Relaxed point defects in Y6InSi2 (Immm)

Each is one defect in a periodic cell, named by the atoms that it adds and removes. Nearby atoms may have rearranged, and its site needn't be the most stable one. Unless it was free, the lattice is the bulk crystal's, which may come from another functional.

One In vacancy (In5Si12Y36, net moment 1 μB), relaxed in r2SCAN:
53
Lattice="0 9.7124 0 0 0 -10.3492 -14.3175 -24.2809 15.5238" pbc="T T T"
Y 0 1.866 -7.931
Y 0 7.847 -7.931
Y -2.856 0 -7.015
Si 0 4.856 -6.374
In -4.747 -4.856 -5.175
Y -2.105 -3.069 -5.175
In 0 0 -5.175
Y -2.105 3.069 -5.175
Si 0 4.856 -3.975
Y -2.856 0 -3.334
Y -4.751 -6.826 -2.659
Y -4.751 -2.887 -2.659
Y 0 1.866 -2.419
Y 0 7.847 -2.419
Y -7.619 -4.856 -1.855
Y -1.916 4.856 -1.85
Si -4.774 0 -1.197
Si -9.534 -15.877 0
Si -9.534 -13.26 0
Y -6.921 -11.483 0
Y -6.921 -7.942 0
In -4.786 -4.856 0
Y -2.55 -1.69 0
Y -2.55 1.69 0
Si 0 3.466 0
Si 0 6.246 0
Si -4.774 0 1.197
Y -1.916 4.856 1.85
Y -7.619 -4.856 1.855
Y -9.566 -11.682 2.515
Y -9.566 -7.743 2.515
Y -4.751 -6.826 2.659
Y -4.751 -2.887 2.659
Y -12.402 -19.425 3.325
Y -6.699 -9.712 3.32
Si -9.543 -14.569 3.977
Y -11.768 -16.259 5.175
Y -11.768 -12.879 5.175
In -9.531 -9.712 5.175
Y -7.397 -6.627 5.175
Y -7.397 -3.086 5.175
Si -4.783 -1.309 5.175
Si -4.783 1.309 5.175
Si -9.543 -14.569 6.372
Y -12.402 -19.425 7.024
Y -6.699 -9.712 7.03
Y -9.566 -11.682 7.834
Y -9.566 -7.743 7.834
Y -11.462 -14.569 8.509
Y -12.213 -17.637 10.349
Y -12.213 -11.5 10.349
In -9.57 -9.712 10.349
Y -11.462 -14.569 12.189
